Relaxed point defects in RuHfC6N6 (Fm-3m)

Each is one defect in a periodic cell, named by the atoms that it adds and removes. Nearby atoms may have rearranged, and its site needn't be the most stable one. Unless it was free, the lattice is the bulk crystal's, which may come from another functional.

One N vacancy (C24Hf4N23Ru4, charge -3), loosely relaxed in r2SCAN:
55
Lattice="0 10.647 0 -10.647 0 0 0 0 10.647" pbc="T T T"
C -10.353 2.001 0.012
N -10.501 3.174 0.011
Hf -10.629 5.333 0.007
C -3.307 5.325 0.01
N -2.131 5.329 0.019
N -10.545 7.47 0.017
C -10.377 8.644 0.02
Ru -10.273 10.634 0.019
C -5.303 5.321 1.993
C -10.38 10.635 2
N -0.014 5.317 2.162
N -5.753 10.646 2.153
N -5.308 5.325 3.17
N -10.552 10.641 3.174
C -0.008 5.314 3.333
C -5.472 10.645 3.289
N -8.48 0 5.294
C -7.308 0.001 5.307
Ru -5.311 0.001 5.321
C -5.314 1.995 5.322
N -10.645 2.149 5.333
N -5.319 3.171 5.323
C -10.641 3.321 5.334
C -8.646 5.317 5.336
N -7.472 5.317 5.337
Hf -5.327 5.324 5.32
N -3.179 5.329 5.307
C -2.006 5.321 5.32
Ru -0.001 5.318 5.333
C -0.009 7.315 5.328
N -5.307 7.478 5.327
N -0.013 8.487 5.322
C -5.302 8.654 5.329
Hf -10.631 10.643 5.306
C -3.309 10.643 5.322
N -2.132 10.639 5.319
C -5.477 0.005 7.342
C -10.645 5.322 7.332
N -5.313 5.317 7.471
N -10.486 10.633 7.474
N -5.765 0.006 8.477
N -0.003 5.323 8.503
C -5.31 5.318 8.648
C -10.343 10.633 8.648
C -8.191 0.014 10.633
Hf -6.205 0.006 10.63
N -2.969 0.007 10.633
C -1.795 0.005 10.637
N -5.757 2.167 10.642
C -5.475 3.303 10.644
N -8.485 5.339 10.644
C -7.312 5.331 10.641
Ru -5.311 5.322 10.641
C -5.472 7.35 10.643
N -5.747 8.487 10.638

One N vacancy (C24Hf4N23Ru4, charge +1), loosely relaxed in r2SCAN:
55
Lattice="0 10.647 0 -10.647 0 0 0 0 10.647" pbc="T T T"
Hf -5.354 0 -0.001
N -5.499 2.131 0.004
C -5.432 3.308 0.004
N -8.548 5.322 0
C -7.376 5.321 0.001
C -3.363 5.321 0.002
N -2.187 5.32 0.002
N -10.521 7.484 0.003
C -10.317 8.631 0.002
Ru -10.042 10.646 0
N -3.218 10.644 0.004
C -10.314 0 2.015
C -5.369 5.322 2.006
N -0.049 5.32 2.14
N -5.514 10.644 2.13
N -10.521 0 3.161
N -5.361 5.322 3.177
C -0.042 5.32 3.315
C -5.442 10.643 3.307
Ru -5.381 0.002 5.322
N -2.192 -0.001 5.324
Hf -0.049 0.001 5.323
C -5.367 2.007 5.321
N -0.057 2.141 5.326
N -5.357 3.178 5.32
C -0.047 3.317 5.326
C -8.681 5.322 5.326
N -7.508 5.323 5.326
Hf -5.362 5.324 5.322
N -3.218 5.32 5.323
C -2.046 5.32 5.323
Ru -0.04 5.326 5.321
C -0.045 7.331 5.321
N -5.36 7.469 5.328
N -0.054 8.507 5.321
C -5.37 8.64 5.328
N -8.553 10.643 5.325
C -7.38 10.643 5.326
C -3.368 10.645 5.323
C -0.05 5.323 7.33
C -5.436 10.645 7.338
N -10.529 -0.001 7.486
N -5.352 5.321 7.468
N -0.059 5.324 8.505
N -5.505 10.645 8.516
C -5.361 5.32 8.639
C -10.319 10.646 8.631
C -8.338 -0.001 10.646
C -2.041 0.002 10.645
C -10.311 2.015 10.643
N -10.518 3.161 10.642
Ru -5.377 5.325 10.644
Hf -0.044 5.322 10.646
C -5.435 7.338 10.646
N -5.503 8.515 10.645

One N vacancy (C24Hf4N23Ru4, charge -1, atomic moments summing to 1.1 μB), loosely relaxed in r2SCAN:
55
Lattice="0 10.647 0 -10.647 0 0 0 0 10.647" pbc="T T T"
Ru -10.227 0.002 -0.001
N -5.685 2.148 0.003
C -5.469 3.3 0.004
Hf -10.645 5.326 0.003
N -8.503 5.32 0.002
C -7.332 5.318 0.002
Ru -5.335 5.329 0.002
C -3.327 5.323 0.002
N -2.151 5.324 0.001
N -10.492 7.47 0.002
C -10.333 8.64 0.002
C -8.182 10.644 -0.001
C -5.341 5.32 2.004
C -10.335 10.645 2.006
N -5.682 10.645 2.143
N -0.028 5.323 2.152
N -5.342 5.32 3.179
N -10.494 10.646 3.176
C -0.023 5.322 3.323
C -5.468 10.643 3.296
Ru -5.339 -0.001 5.32
C -3.33 -0.001 5.323
N -2.154 0 5.321
C -5.336 2.001 5.321
N -0.034 2.147 5.327
N -5.337 3.176 5.322
C -0.027 3.318 5.327
C -8.667 5.323 5.324
N -7.494 5.323 5.325
Hf -5.345 5.322 5.325
N -3.199 5.319 5.325
C -2.026 5.32 5.324
Ru -0.025 5.322 5.328
C -0.024 7.325 5.319
N -5.34 7.468 5.329
N -0.03 8.496 5.317
C -5.339 8.643 5.328
N -8.506 10.643 5.321
C -7.334 10.643 5.323
Hf -0.001 10.645 5.32
C -0.031 5.322 7.329
C -5.472 10.645 7.347
N -5.334 5.32 7.471
N -10.486 10.644 7.467
N -5.688 0 8.499
N -0.038 5.321 8.5
C -5.334 5.32 8.647
C -10.328 10.644 8.637
Hf -6.078 0.005 10.644
N -2.93 0 10.641
C -1.758 -0.001 10.643
C -10.331 2.009 10.643
N -10.489 3.179 10.644
C -5.47 7.352 10.646
N -5.685 8.504 10.644

One Ru vacancy (C24Hf4N24Ru3, charge -2), loosely relaxed in r2SCAN:
55
Lattice="0 10.647 0 -10.647 0 0 0 0 10.647" pbc="T T T"
Hf -5.335 0.002 0.017
N -8.491 5.447 0.017
C -7.323 5.396 0.009
N -5.327 8.497 -0.001
N -0.175 7.353 0.399
N -7.384 0.056 0.502
C -0.453 8.346 0.982
C -8.32 0.385 1.149
C -5.318 5.322 2
N -10.627 4.975 2.141
N -4.973 10.64 2.165
C -1.124 1.123 2.474
N -5.324 5.319 3.174
N -0.555 0.52 3.319
C -10.633 5.068 3.309
C -5.07 10.639 3.332
N -8.498 0.024 4.945
N -0.025 8.488 4.904
C -0.014 7.323 5.031
C -7.333 0.01 5.069
C -5.315 1.991 5.328
N -5.316 3.167 5.323
C -8.645 5.33 5.314
N -7.469 5.325 5.318
Hf -5.322 5.315 5.322
N -3.175 5.31 5.32
C -1.999 5.307 5.315
Ru -0.001 5.315 5.313
N -5.33 7.461 5.332
C -5.338 8.637 5.337
Ru -5.325 10.637 5.339
Hf -0.006 10.641 5.286
C -10.626 3.308 5.575
C -3.319 10.616 5.594
N -10.614 2.14 5.674
N -2.151 10.601 5.687
C -0.007 5.556 7.317
N -10.189 10.128 7.274
C -5.589 10.64 7.343
N -5.312 5.32 7.47
C -9.653 9.568 8.17
N -0.014 5.634 8.486
N -5.682 10.645 8.511
C -5.313 5.327 8.644
C -10.023 2.315 9.582
C -2.242 10.478 9.693
N -10.437 3.248 10.184
N -3.27 10.641 10.257
N -5.327 2.155 10.64
C -5.347 3.323 10.645
C -3.316 5.243 10.634
N -2.148 5.172 10.624
Hf -10.643 5.295 10.638
Ru -5.322 5.324 10.646
C -5.294 7.328 10.644

One C vacancy (C23Hf4N24Ru4, charge -2), loosely relaxed in r2SCAN:
55
Lattice="0 10.647 0 -10.647 0 0 0 0 10.647" pbc="T T T"
C -10.304 2.005 -0.001
N -5.742 2.166 0.001
C -5.461 3.299 0.002
Hf -10.606 5.328 0.002
N -8.465 5.328 0
C -7.293 5.326 0
C -3.293 5.332 -0.001
N -2.116 5.335 0
N -10.476 7.468 0.004
C -10.309 8.644 0.006
Ru -10.218 10.64 0.006
C -5.307 5.326 1.999
C -10.309 10.645 2.002
N -5.734 0.003 2.161
N -10.644 5.325 2.155
N -10.476 0 3.178
N -5.313 5.326 3.177
C -5.459 0.002 3.296
C -10.64 5.324 3.325
N -8.467 0 5.317
C -7.295 0 5.32
C -3.294 0.004 5.317
N -2.118 0.003 5.313
C -5.304 2 5.319
N -0.004 2.151 5.329
N -5.309 3.177 5.319
C -10.645 3.321 5.328
C -8.641 5.326 5.323
N -7.468 5.327 5.322
Hf -5.319 5.323 5.323
N -3.169 5.322 5.324
C -1.997 5.321 5.324
Ru 0.001 5.322 5.327
C -10.642 7.323 5.319
N -5.312 7.469 5.326
N 0.001 8.493 5.317
C -5.307 8.647 5.326
Hf -10.608 10.646 5.316
Ru -5.301 10.645 5.325
C -5.465 0.004 7.346
C -0.001 5.323 7.326
N -5.304 5.326 7.469
N -10.463 10.645 7.466
N -5.748 0.005 8.479
N -0.006 5.322 8.496
C -5.299 5.327 8.647
C -10.301 10.645 8.641
N -8.073 0.008 10.642
Hf -6.25 0.003 10.644
N -2.822 0.001 10.643
C -1.65 0.001 10.644
N -10.467 3.18 10.646
Ru -5.299 5.32 10.646
C -5.46 7.35 10.643
N -5.735 8.485 10.641

One C vacancy (C23Hf4N24Ru4, charge -1, atomic moments summing to 0.7 μB), loosely relaxed in r2SCAN:
55
Lattice="0 10.647 0 -10.647 0 0 0 0 10.647" pbc="T T T"
N -8.081 0.001 0.001
N -5.707 2.151 0.013
C -5.47 3.298 0.01
Hf -10.629 5.327 0.003
N -8.49 5.323 0.001
C -7.319 5.321 0.001
C -3.314 5.326 -0.001
N -2.137 5.327 0
N -10.466 7.475 0.015
C -10.276 8.64 0.013
C -5.328 5.325 2.001
C -10.272 10.639 2.007
N -5.703 0.009 2.144
N -0.013 5.318 2.151
N -5.327 5.324 3.176
N -10.462 10.638 3.172
C -5.467 0.004 3.291
C -0.005 5.321 3.322
Hf -10.63 -0.001 5.319
Ru -5.326 0.005 5.32
C -3.314 0.001 5.321
N -2.138 0.001 5.319
C -5.321 2.005 5.322
N -0.018 2.148 5.32
N -5.32 3.18 5.32
C -0.01 3.32 5.324
C -8.649 5.325 5.322
N -7.476 5.325 5.322
Hf -5.327 5.326 5.322
N -3.18 5.32 5.324
C -2.008 5.32 5.323
Ru -0.007 5.323 5.327
C -0.006 7.326 5.32
N -5.324 7.472 5.327
N -0.014 8.498 5.323
C -5.325 8.648 5.326
N -8.49 10.643 5.322
C -7.318 10.644 5.324
C -0.014 5.325 7.329
C -5.47 10.641 7.35
N -10.454 0.007 7.469
N -5.318 5.322 7.469
N -0.023 5.329 8.5
N -5.709 10.64 8.496
C -10.265 0.007 8.633
C -5.32 5.321 8.644
Ru -10.139 0.003 10.644
Hf -6.164 0.005 10.643
N -2.756 0.004 10.64
C -1.585 0.002 10.644
C -10.273 2.013 10.635
N -10.462 3.178 10.634
Ru -5.324 5.329 10.644
C -5.47 7.357 10.637
N -5.706 8.504 10.631

One interstitial N atom (C24Hf4N25Ru4, charge +1), loosely relaxed in r2SCAN:
57
Lattice="0 10.647 0 -10.647 0 0 0 0 10.647" pbc="T T T"
N -8.515 5.151 0.017
C -7.341 5.168 0.026
Ru -5.333 5.27 0.029
C -3.328 5.41 0.023
Hf -0.011 5.358 0.008
N -2.157 5.488 0.014
C -5.458 7.275 0.024
N -10.444 7.508 0.007
N -5.498 8.456 0.029
N -5.13 2.073 0.071
C -5.206 3.25 0.051
C -1.89 10.466 0.138
Hf -5.1 10.558 0.064
N -3.059 10.409 0.174
C -10.484 0.014 1.984
C -5.339 5.28 2.04
N -0.003 5.335 2.149
N -5.499 10.607 2.168
N -5.34 5.288 3.211
N -10.521 10.64 3.152
C -0.007 5.32 3.324
C -5.47 10.613 3.348
N -2.191 10.634 5.193
N -0.029 2.13 5.312
N -5.337 3.143 5.349
C -0.021 3.305 5.327
C -8.65 5.312 5.334
N -7.477 5.305 5.343
N -3.195 5.301 5.344
C -2.022 5.307 5.336
Ru -0.011 5.315 5.331
C -0.014 7.321 5.322
N -0.023 8.497 5.311
C -3.363 10.621 5.251
Hf -0.048 10.637 5.299
C -5.354 1.972 5.355
Hf -5.334 5.29 5.352
N -5.347 7.433 5.362
C -5.363 8.604 5.361
N -8.551 10.629 5.446
C -7.378 10.615 5.435
Ru -5.367 10.613 5.356
C -0.018 5.319 7.338
C -5.285 10.595 7.376
N -0.179 0.004 7.451
N -5.326 5.283 7.495
N -0.014 5.337 8.513
C -0.134 0.021 8.617
N -5.231 10.581 8.555
C -5.327 5.273 8.666
N -7.891 1.356 9.622
N -7.345 0.426 10.33
C -8.719 0.463 10.296
Ru -10.585 0.038 10.621
C -0.165 2.04 10.631
N -0.187 3.208 10.64
C -10.417 8.677 10.638

One interstitial N atom (C24Hf4N25Ru4, charge -1), loosely relaxed in r2SCAN:
57
Lattice="0 10.647 0 -10.647 0 0 0 0 10.647" pbc="T T T"
N -8.496 5.248 0.021
C -7.322 5.22 0.035
Ru -5.312 5.262 0.043
Hf -10.636 5.383 0
C -3.312 5.373 0.032
N -2.141 5.457 0.016
N -5.193 2.087 0.101
C -5.234 3.253 0.066
C -5.378 7.262 0.051
N -5.403 8.429 0.069
N -3.243 10.502 0.103
C -2.075 10.54 0.083
Hf -5.47 10.587 0.053
C -10.573 0.048 1.941
C -5.324 5.275 2.047
N -10.634 5.36 2.15
N -5.365 10.551 2.212
N -10.555 0.019 3.12
N -5.326 5.289 3.222
C -10.635 5.336 3.321
C -5.346 10.581 3.378
N -2.135 10.64 5.213
Hf -10.63 0.006 5.27
N -10.642 2.152 5.296
C -10.644 3.323 5.318
Ru -10.642 5.329 5.324
C -8.637 5.322 5.332
N -7.465 5.311 5.346
C -1.999 5.316 5.335
C -10.636 7.331 5.303
N -10.633 8.502 5.276
C -3.306 10.622 5.283
C -5.309 1.964 5.366
N -5.314 3.139 5.36
Hf -5.32 5.285 5.368
N -3.172 5.302 5.351
N -5.32 7.43 5.385
C -5.314 8.605 5.385
N -8.487 10.633 5.394
C -7.313 10.617 5.411
Ru -5.305 10.609 5.378
C 0 5.334 7.327
N -0.127 0.009 7.411
C -5.25 10.6 7.387
N -5.313 5.276 7.512
N -0.002 5.356 8.499
C -0.155 0.038 8.587
N -5.225 10.575 8.554
C -5.314 5.265 8.688
N -7.992 1.203 9.553
C -8.71 0.427 10.255
N -7.43 0.036 10.607
Ru -0.066 0.064 10.59
C -0.178 2.067 10.61
N -0.154 3.244 10.634
N -10.537 7.535 10.635
C -10.553 8.715 10.609

One interstitial Hf atom (C24Hf5N24Ru4, charge +4), relaxed in r2SCAN:
57
Lattice="0 10.647 0 -10.647 0 0 0 0 10.647" pbc="T T T"
Ru -5.168 5.052 0.166
C -7.197 5.105 0.33
N -8.36 5.206 0.286
N -5.299 8.255 0.317
C -5.223 7.089 0.392
C -0.052 0.08 1.847
C -4.637 4.346 1.905
N -5.404 0.113 2.06
N -0.078 5.468 2.133
N -4.125 3.708 2.793
N -0.079 0.158 3.028
C -5.425 0.159 3.223
C -0.113 5.534 3.296
Hf -3.456 2.946 4.483
N -2.36 0.992 4.892
C -3.41 0.46 5.119
Hf -0.002 0.191 5.152
N -10.535 2.364 5.203
C -5.208 8.731 5.206
N -0.39 8.733 5.208
N -8.552 10.632 5.202
C -7.387 10.632 5.242
Ru -5.357 0.151 5.25
C -10.579 3.533 5.273
N -3.162 4.847 5.334
Ru -0.13 5.538 5.318
C -8.685 5.594 5.322
N -5.152 7.558 5.279
C -0.282 7.569 5.276
C -5.563 2.068 5.432
N -5.408 3.268 5.445
C -1.997 5.25 5.365
N -7.506 5.536 5.397
Hf -5.454 5.532 5.757
N -0.199 0.181 7.277
C -10.598 5.51 7.331
C -5.338 10.523 7.257
N -5.355 5.513 7.724
N -5.341 10.29 8.397
C -0.126 0.096 8.456
N -10.441 5.435 8.483
C -5.338 5.377 8.908
N -5.323 1.9 10.35
Ru -0.045 0.029 10.484
C -0.014 2.045 10.514
C -5.259 3.062 10.452
N -2.008 5.304 10.532
C -10.633 8.662 10.51
N -7.503 10.477 10.499
C -8.674 10.602 10.473
C -2.06 10.59 10.525
N -10.608 3.218 10.566
C -3.166 5.193 10.583
Hf -10.495 5.359 10.633
N -10.546 7.492 10.56
Hf -5.372 10.386 10.559
N -3.231 10.479 10.557

One interstitial Hf atom (C24Hf5N24Ru4, charge +2, atomic moments summing to 1.3 μB), loosely relaxed in r2SCAN:
57
Lattice="0 10.647 0 -10.647 0 0 0 0 10.647" pbc="T T T"
C -0.079 0.072 1.955
C -5.247 5.243 1.957
N -10.552 5.403 2.09
N -5.397 10.573 2.096
N -0.106 0.097 3.135
N -5.222 5.22 3.138
C -10.555 5.402 3.256
C -5.401 10.571 3.261
C -7.396 0.005 5.274
Hf -0.024 0.025 5.268
N -8.566 0.101 5.274
C -3.417 0.092 5.268
N -2.249 0.36 5.265
C -5.234 1.91 5.267
N -0.357 2.249 5.271
Hf -2.655 2.666 5.268
N -4.963 3.076 5.265
C -0.088 3.417 5.266
N -3.075 4.965 5.269
N -7.405 5.219 5.266
C -1.906 5.229 5.265
C -8.574 5.316 5.264
Hf -5.298 5.301 5.271
Ru -10.586 5.387 5.27
N -5.222 7.409 5.277
C -0.001 7.395 5.261
C -5.322 8.578 5.277
N -0.103 8.564 5.262
Ru -5.383 10.589 5.271
C -10.565 5.4 7.274
C -5.414 10.563 7.279
N -0.099 0.096 7.4
N -5.216 5.224 7.403
N -10.567 5.399 8.44
N -5.415 10.562 8.445
C -0.072 0.073 8.581
C -5.241 5.248 8.584
C -8.701 0.035 10.595
C -2.071 0.029 10.594
Ru -0.066 0.058 10.591
N -5.332 2.088 10.594
C -0.027 2.066 10.588
N -10.635 3.239 10.586
C -5.292 3.26 10.595
N -8.438 5.323 10.592
C -7.266 5.286 10.595
Ru -5.254 5.272 10.595
C -3.249 5.291 10.59
N -2.076 5.328 10.589
Hf -10.577 5.385 10.589
C -5.285 7.276 10.593
N -10.642 7.524 10.595
N -5.325 8.449 10.595
C -0.034 8.697 10.597
N -7.528 10.645 10.597
Hf -5.39 10.589 10.593
N -3.243 10.64 10.594

One interstitial Hf atom (C24Hf5N24Ru4, charge +3, atomic moments summing to 0.7 μB), loosely relaxed in r2SCAN:
57
Lattice="0 10.647 0 -10.647 0 0 0 0 10.647" pbc="T T T"
N -8.425 5.315 0.007
C -7.258 5.288 0.031
Ru -5.25 5.265 0.02
C -5.26 7.29 0.242
N -5.282 8.462 0.271
C -5.123 4.73 1.898
C -10.639 0.008 1.957
N -5.252 0.421 2.11
N -10.625 5.34 2.093
N -4.944 4.193 2.962
N -0.02 0.019 3.135
C -5.315 0.391 3.278
C -10.64 5.356 3.259
Hf -4.131 2.823 4.263
N -3.013 4.374 5.1
N -5.109 7.593 5.116
C -5.127 8.771 5.115
N -2.158 0.566 5.213
C -1.914 4.87 5.216
Hf -10.602 0.021 5.273
Ru -5.335 0.191 5.301
C -3.325 0.443 5.278
N -10.346 2.178 5.266
C -10.399 3.348 5.277
Ru -0.034 5.35 5.274
C -8.665 5.566 5.264
N -7.482 5.625 5.263
C -0.25 7.373 5.27
N -0.312 8.544 5.266
N -8.484 10.439 5.274
C -7.321 10.526 5.283
Hf -5.444 5.489 5.486
C -5.716 2.095 5.657
N -5.701 3.319 5.678
C -10.644 5.347 7.286
C -5.322 10.518 7.286
N -0.029 0.019 7.403
N -5.243 5.599 7.501
N -5.311 10.391 8.445
N -10.602 5.334 8.452
C -10.641 0.013 8.582
C -5.258 5.516 8.684
N -5.293 2.094 10.322
C -5.277 3.263 10.376
Ru -10.622 0.009 10.594
C -8.609 0 10.618
C -10.608 2.027 10.594
N -10.599 3.201 10.599
Hf -10.57 5.341 10.592
C -3.242 5.3 10.605
N -2.076 5.321 10.589
N -10.595 7.469 10.592
C -10.613 8.643 10.595
N -7.431 10.626 10.645
Hf -5.302 10.591 10.574
N -3.163 10.63 10.626
C -1.985 10.645 10.606

One interstitial Ru atom (C24Hf4N24Ru5, charge +2, atomic moments summing to 1.8 μB), loosely relaxed in r2SCAN:
57
Lattice="0 10.647 0 -10.647 0 0 0 0 10.647" pbc="T T T"
C -5.252 5.343 1.962
C -10.639 10.637 1.955
N -5.31 0.066 2.097
N -10.626 5.309 2.092
N -5.228 5.349 3.144
N -10.641 10.629 3.133
C -5.315 0.107 3.26
C -0.007 5.29 3.26
Ru -5.314 0.145 5.273
C -3.279 0.364 5.268
N -2.096 0.363 5.263
N -10.329 2.087 5.271
C -5.744 2.061 5.273
Ru -3.778 2.529 5.264
C -10.414 3.258 5.271
N -5.698 3.287 5.271
N -3.141 4.622 5.26
C -1.975 4.917 5.263
Ru -0.027 5.26 5.267
C -8.636 5.502 5.271
Hf -5.354 5.46 5.271
N -7.464 5.615 5.272
C -0.214 7.279 5.265
N -5.023 7.588 5.27
N -0.257 8.453 5.263
C -5.054 8.758 5.27
N -8.447 10.281 5.27
C -7.286 10.377 5.271
Hf -10.565 10.58 5.267
C -5.317 0.09 7.281
C -0.017 5.292 7.273
N -5.213 5.354 7.397
N -10.642 10.626 7.402
N -5.312 0.039 8.444
N -10.638 5.311 8.441
C -5.243 5.348 8.579
C -10.639 10.634 8.58
N -7.456 0.007 10.592
Hf -5.317 0.009 10.594
N -3.172 0.011 10.597
C -1.998 0 10.594
C -10.626 2 10.591
N -5.304 2.162 10.584
N -10.613 3.172 10.59
C -5.283 3.335 10.591
Hf -10.591 5.318 10.591
N -8.445 5.326 10.589
C -7.274 5.339 10.594
Ru -5.269 5.341 10.595
C -3.265 5.336 10.593
N -2.094 5.322 10.589
C -5.281 7.345 10.601
N -10.616 7.459 10.597
N -5.304 8.518 10.603
C -10.63 8.632 10.596
Ru -10.636 10.637 10.592
C -8.63 10.645 10.592

One interstitial Ru atom (C24Hf4N24Ru5, charge +1, atomic moments summing to 2.8 μB), loosely relaxed in r2SCAN:
57
Lattice="0 10.647 0 -10.647 0 0 0 0 10.647" pbc="T T T"
C -5.268 5.319 1.953
C -10.635 10.635 1.955
N -5.309 0.016 2.095
N -10.61 5.307 2.088
N -5.257 5.318 3.131
N -10.637 10.634 3.13
C -5.319 0.043 3.263
C -10.627 5.299 3.259
Ru -5.331 0.08 5.268
C -3.273 0.344 5.27
N -2.095 0.263 5.268
N -10.395 2.115 5.274
C -5.686 2.059 5.269
Ru -3.68 2.634 5.266
C -10.439 3.288 5.274
N -5.819 3.266 5.265
N -3.16 4.865 5.266
C -1.98 5.035 5.269
Ru -0.002 5.298 5.265
Hf -5.356 5.396 5.266
C -8.64 5.536 5.272
N -7.473 5.674 5.27
C -0.169 7.304 5.268
N -5.046 7.544 5.272
N -0.207 8.477 5.267
C -5.081 8.717 5.273
N -8.454 10.36 5.269
C -7.285 10.424 5.27
Hf -10.58 10.601 5.271
C -5.326 0.039 7.273
C -10.637 5.299 7.275
N -5.241 5.314 7.404
N -10.63 10.633 7.41
N -5.318 0.01 8.442
N -10.624 5.307 8.445
C -5.256 5.317 8.582
C -10.629 10.634 8.586
C -10.622 2.002 10.591
N -5.302 2.141 10.592
N -10.61 3.175 10.591
C -5.285 3.314 10.594
Hf -10.59 5.32 10.59
N -8.448 5.315 10.591
C -7.275 5.318 10.592
Ru -5.266 5.323 10.591
C -3.26 5.319 10.594
N -2.088 5.314 10.592
C -5.28 7.328 10.592
N -10.614 7.46 10.597
N -5.3 8.501 10.592
C -10.627 8.633 10.596
Ru -10.634 10.644 10.595
C -8.628 10.638 10.593
N -7.454 10.644 10.593
Hf -5.313 10.641 10.591
N -3.167 10.644 10.594
C -1.993 10.637 10.593

N in place of one Hf atom (C24Hf3N25Ru4, charge +1), loosely relaxed in r2SCAN:
56
Lattice="0 10.647 0 -10.647 0 0 0 0 10.647" pbc="T T T"
C -8.642 0.01 0.006
N -7.467 0.007 0.005
N -3.186 0.009 0.016
C -2.011 0.005 0.011
Ru -0.006 0.003 0.01
C -0.007 2.011 0.011
N -0.019 3.186 0.024
Hf -0.018 5.324 0.017
N -0.011 7.468 0.018
C -0.008 8.642 0.014
Hf -5.326 10.644 0.003
C -5.495 5.456 1.694
C -0.011 0.01 2.017
N -5.324 10.563 2.146
N -10.528 5.336 2.159
N -5.682 5.623 2.837
N -0.016 0.016 3.191
C -10.416 5.336 3.323
C -5.323 10.453 3.311
Hf -0.002 0.011 5.329
N -10.532 2.148 5.345
C -10.418 3.313 5.348
Ru -10.289 5.328 5.346
C -10.423 7.342 5.318
N -10.555 8.502 5.317
Ru -5.321 10.301 5.323
C -7.333 10.409 5.306
N -8.494 10.534 5.313
C -3.311 10.463 5.327
N -2.147 10.576 5.331
C -8.371 5.446 5.432
C -5.39 8.386 5.411
C -5.489 1.709 5.464
C -1.696 5.453 5.466
N -5.687 2.849 5.643
N -2.841 5.622 5.64
N -7.198 5.677 5.583
N -5.545 7.205 5.599
N -6.154 6.195 6.158
N -5.612 5.63 7.197
C -5.311 10.414 7.337
C -10.418 5.31 7.354
N -10.641 0.007 7.472
C -5.43 5.431 8.371
N -10.55 5.315 8.514
N -5.32 10.53 8.498
C -10.644 0.008 8.646
Ru -5.346 5.318 10.285
C -5.348 3.306 10.434
C -7.352 5.302 10.417
C -3.328 5.335 10.432
C -5.324 7.335 10.421
N -5.339 2.141 10.546
N -8.513 5.311 10.548
N -2.163 5.338 10.544
N -5.32 8.495 10.552

N in place of one Hf atom (C24Hf3N25Ru4, charge +3), loosely relaxed in r2SCAN:
56
Lattice="0 10.647 0 -10.647 0 0 0 0 10.647" pbc="T T T"
Hf -5.136 10.604 0.035
N -2.998 10.619 0.042
N -5.142 2.102 0.057
C -5.375 5.305 1.78
C -10.556 10.623 1.83
N -10.429 5.294 2.022
N -5.276 10.591 2.216
N -5.621 5.301 2.934
N -0.037 10.63 2.994
C -10.384 5.29 3.193
C -5.354 0.034 3.374
N -8.547 0.073 4.963
C -7.396 0.213 5.064
N -0.041 2.12 5.146
N -10.628 8.473 5.143
Hf -0.046 10.619 5.133
C -10.556 3.281 5.165
Ru -10.374 5.291 5.202
C -10.522 7.309 5.166
N -2.222 10.612 5.25
C -3.381 0.039 5.333
Ru -5.419 0.294 5.407
C -8.418 5.309 5.421
C -1.737 5.309 5.358
N -2.894 5.296 5.585
N -7.3 5.328 5.833
C -5.912 9.114 5.872
N -6.044 5.44 6.081
N -6.295 8.068 6.214
C -6.372 1.714 6.375
N -6.872 2.641 6.881
C -10.411 5.29 7.214
N -5.81 5.336 7.341
N -10.515 10.619 7.273
C -5.071 0.192 7.382
N -10.457 5.299 8.38
C -10.49 10.614 8.445
N -4.963 0.044 8.532
C -5.407 5.304 8.461
C -7.223 5.276 10.424
Ru -5.21 5.28 10.425
C -3.197 5.288 10.438
C -10.499 1.979 10.481
N -10.529 3.149 10.506
Hf -10.532 5.295 10.528
N -8.39 5.287 10.461
N -2.028 5.299 10.493
C -5.182 7.302 10.534
N -10.495 7.438 10.49
C -10.478 8.608 10.472
Ru -10.472 10.616 10.465
C -8.452 10.618 10.482
N -7.279 10.621 10.512
C -5.176 3.264 10.577
N -5.148 8.467 10.623
C -1.835 10.615 10.553

N in place of one Hf atom (C24Hf3N25Ru4, charge -1), loosely relaxed in r2SCAN:
56
Lattice="0 10.647 0 -10.647 0 0 0 0 10.647" pbc="T T T"
C -8.656 0.012 0.021
N -7.484 0.012 0.023
Hf -5.335 0.006 0.013
N -3.189 0.011 0.018
C -2.017 0.012 0.016
Ru -0.016 0.013 0.018
C -0.01 2.013 0.016
N -0.01 3.185 0.016
Hf -0.005 5.334 0.009
N -0.011 7.485 0.026
C -0.011 8.657 0.023
C -5.451 5.48 1.726
C -0.014 0.015 2.018
N -10.553 5.327 2.156
N -5.327 10.552 2.155
N -5.635 5.682 2.86
N -0.017 0.017 3.19
C -10.441 5.329 3.327
C -5.329 10.439 3.327
Hf -0.011 0.013 5.338
N -10.562 2.16 5.337
C -10.45 3.332 5.333
Ru -10.33 5.339 5.334
C -10.419 7.34 5.33
N -10.547 8.508 5.332
Ru -5.335 10.324 5.337
C -7.34 10.43 5.329
C -3.327 10.44 5.331
N -8.507 10.561 5.334
N -2.155 10.555 5.335
C -8.334 5.415 5.421
C -5.428 8.331 5.423
C -5.475 1.723 5.455
C -1.728 5.495 5.458
N -5.676 2.857 5.641
N -7.186 5.596 5.605
N -2.86 5.707 5.644
N -5.628 7.189 5.617
N -5.899 5.893 5.895
N -5.622 5.607 7.187
C -10.424 5.336 7.336
C -5.335 10.428 7.339
N -0.009 0.012 7.49
C -5.424 5.418 8.33
N -10.545 5.335 8.505
N -5.336 10.551 8.507
C -0.009 0.01 8.661
Ru -5.329 5.33 10.326
C -5.327 3.325 10.438
C -7.331 5.331 10.427
C -3.323 5.33 10.433
C -5.328 7.334 10.422
N -5.329 2.153 10.548
N -2.151 5.33 10.544
N -5.33 8.501 10.549
N -8.499 5.332 10.552
